Relaxed crystal structures

MnPS3 (C2/m), relaxed in r2SCAN+rVV10:
{"group": "C2/m", "cell": {"a": 6.03, "b": 10.449, "c": 6.781, "beta": 107.02}, "sites": [["Mn", "4g", 0, 0.1673, 0], ["P", "4i", 0.4438, 0, 0.8305], ["S", "4i", 0.2558, 0, 0.248], ["S", "8j", 0.2449, 0.3373, 0.2497]]}

NaMnCl3 (R-3), relaxed in r2SCAN+rVV10:
{"group": "R-3", "cell": {"a": 6.536, "c": 18.405}, "sites": [["Mn", "6c", 0, 0, 0.1595], ["Na", "6c", 0, 0, 0.3524], ["Cl", "18f", 0.3232, 0.0261, 0.2448]]}

CsMnCl3 (R-3m), relaxed in r2SCAN+rVV10:
{"group": "R-3m", "cell": {"a": 7.211, "c": 26.948}, "sites": [["Cs", "3a", 0, 0, 0], ["Cs", "6c", 0, 0, 0.2197], ["Mn", "3b", 0, 0, 0.5], ["Mn", "6c", 0, 0, 0.3848], ["Cl", "9e", 0.5, 0, 0], ["Cl", "18h", 0.1737, 0.8263, 0.1096]]}

CsMnH3 (P63/mmc), relaxed in r2SCAN+rVV10:
{"group": "P6_3/mmc", "cell": {"a": 6.088, "c": 9.654}, "sites": [["Cs", "2a", 0, 0, 0], ["Cs", "2c", "1/3", "2/3", 0.25], ["Mn", "4f", "1/3", "2/3", 0.6098], ["H", "6g", 0.5, 0, 0], ["H", "6h", 0.2031, 0.4062, 0.75]]}

RbMnH3 (P63/mmc), relaxed in r2SCAN+rVV10:
{"group": "P6_3/mmc", "cell": {"a": 5.851, "c": 9.467}, "sites": [["Rb", "2a", 0, 0, 0], ["Rb", "2c", "1/3", "2/3", 0.25], ["Mn", "4f", "1/3", "2/3", 0.6087], ["H", "6g", 0.5, 0, 0], ["H", "6h", 0.1965, 0.393, 0.75]]}

KMnH3 (P63/mmc), relaxed in r2SCAN+rVV10:
{"group": "P6_3/mmc", "cell": {"a": 5.668, "c": 9.317}, "sites": [["K", "2a", 0, 0, 0], ["K", "2c", "1/3", "2/3", 0.25], ["Mn", "4f", "1/3", "2/3", 0.6079], ["H", "6g", 0.5, 0, 0], ["H", "6h", 0.1916, 0.3832, 0.75]]}

NaMnH3 (R-3m), relaxed in r2SCAN+rVV10:
{"group": "R-3m", "cell": {"a": 4.802, "c": 14.793}, "sites": [["Na", "6c", 0, 0, 0.1148], ["Mn", "6c", 0, 0, 0.335], ["H", "18h", 0.1639, 0.8361, 0.258]]}

RbMnH3 (R-3m), relaxed in r2SCAN+rVV10:
{"group": "R-3m", "cell": {"a": 5.217, "c": 17.691}, "sites": [["Rb", "6c", 0, 0, 0.1218], ["Mn", "6c", 0, 0, 0.3355], ["H", "18h", 0.1645, 0.8355, 0.2693]]}

CsMnH3 (R-3m), relaxed in r2SCAN+rVV10:
{"group": "R-3m", "cell": {"a": 4.971, "c": 23.509}, "sites": [["Cs", "6c", 0, 0, 0.1081], ["Mn", "6c", 0, 0, 0.3333], ["H", "18h", 0.1666, 0.8334, 0.2869]]}

RbMnF3 (Pm-3m), relaxed in r2SCAN+rVV10:
{"group": "Pm-3m", "cell": {"a": 4.212}, "sites": [["Rb", "1a", 0, 0, 0], ["Mn", "1b", 0.5, 0.5, 0.5], ["F", "3c", 0, 0.5, 0.5]]}

CsMnBr3 (P63/mmc), relaxed in r2SCAN+rVV10:
{"group": "P6_3/mmc", "cell": {"a": 7.555, "c": 6.385}, "sites": [["Cs", "2d", "1/3", "2/3", 0.75], ["Mn", "2a", 0, 0, 0], ["Br", "6h", 0.1638, 0.3276, 0.25]]}
